Relaxed point defects in FeCo3B4 (Pm)

Each is one defect in a periodic cell, named by the atoms that it adds and removes. Nearby atoms may have rearranged, and its site needn't be the most stable one. Unless it was free, the lattice is the bulk crystal's, which may come from another functional.

One Fe vacancy (B48Co36Fe11, net moment 10.4 μB), relaxed in r2SCAN:
95
Lattice="-7.7928 0 -5.1542 7.8948 0 -5.2442 -0.051 -9.0355 5.1992" pbc="T T T"
B 0.073 -1.503 -8.917
B -0.868 0 -8.62
Co 1.02 0 -7.853
Co 1.045 -3.01 -7.835
Co -2.874 0 -7.814
Co -0.919 -4.514 -7.06
Co -0.917 -1.515 -7.069
Co 2.992 -1.5 -7.089
B 1.07 -4.514 -6.338
B -2.847 -1.503 -6.322
B 1.063 -1.507 -6.339
B -1.907 -3.007 -5.954
B 2.021 -3.006 -5.979
B -1.898 0 -5.968
B 2.005 0 -5.969
B 5.933 0 -5.988
B -5.858 0 -5.917
Fe 0.071 -6.008 -5.195
Fe -3.871 -2.999 -5.179
Fe 0.058 -3.01 -5.202
Fe 3.991 -2.996 -5.224
Fe -3.861 0 -5.189
Fe 0.053 0 -5.2
Fe 3.974 0 -5.227
Co -1.884 -7.575 -4.458
Co 1.953 -7.591 -4.473
Co 2.003 -4.504 -4.459
Co 1.991 -1.504 -4.453
Co 5.96 -1.461 -4.503
Co -1.928 -4.508 -4.432
Co -1.926 -1.504 -4.434
Co -5.891 -1.444 -4.429
B 0.022 -7.532 -3.718
B -3.908 -4.519 -3.661
B 0.013 -4.515 -3.687
B 3.936 -4.517 -3.706
B -3.913 -1.501 -3.668
B 0.009 -1.498 -3.668
B 3.935 -1.501 -3.704
B -0.968 -6.028 -3.354
B 2.952 -6.021 -3.36
B 2.956 -3.009 -3.354
B 6.876 -3.008 -3.399
B -4.887 -6.027 -3.309
B -4.892 -3.014 -3.315
B -0.97 -3.003 -3.323
B -4.899 0 -3.318
B -0.96 0 -3.312
B 2.951 0 -3.345
Co -2.93 -6.026 -2.602
Co 0.994 -6.026 -2.636
Co 4.91 -6.032 -2.638
Co -2.934 -3.004 -2.593
Co 0.983 -3.006 -2.611
Co 4.914 -3.01 -2.647
Co -2.935 0 -2.606
Co 0.994 0 -2.562
Co -0.968 -7.521 -1.87
Co 2.941 -7.536 -1.89
Co -0.97 -4.522 -1.86
Co 2.951 -4.516 -1.872
Co 2.946 -1.507 -1.875
Co -4.898 -7.528 -1.83
Co -4.892 -4.52 -1.827
Co -0.955 -1.478 -1.814
B 4.949 -7.535 -1.159
B 4.946 -4.521 -1.156
B -6.851 -7.533 -1.061
B -2.898 -7.533 -1.123
B 1.012 -7.529 -1.14
B -2.897 -4.515 -1.111
B 1.019 -4.521 -1.139
B -2.895 -1.501 -1.114
B 0.993 -1.503 -1.106
B -1.958 -6.028 -0.755
B 1.97 -6.029 -0.779
B 5.906 -6.031 -0.789
B 1.954 -3.009 -0.759
B -5.89 -6.026 -0.714
B -1.938 -3.005 -0.744
Fe -3.922 -6.036 0.02
Fe 0.007 -6.026 -0.002
Fe 3.94 -6.039 -0.025
Fe 0.02 -3.027 0.004
Co 1.94 -7.532 0.746
Co 1.952 -4.531 0.74
Co -1.977 -7.532 0.765
Co -1.979 -4.527 0.767
B -3.964 -7.535 1.531
B -0.042 -7.537 1.531
B 3.884 -7.535 1.496
B -0.038 -4.521 1.513
B -1.021 -6.032 1.877
Co 0.932 -6.029 2.588
Co -1.006 -7.557 3.385
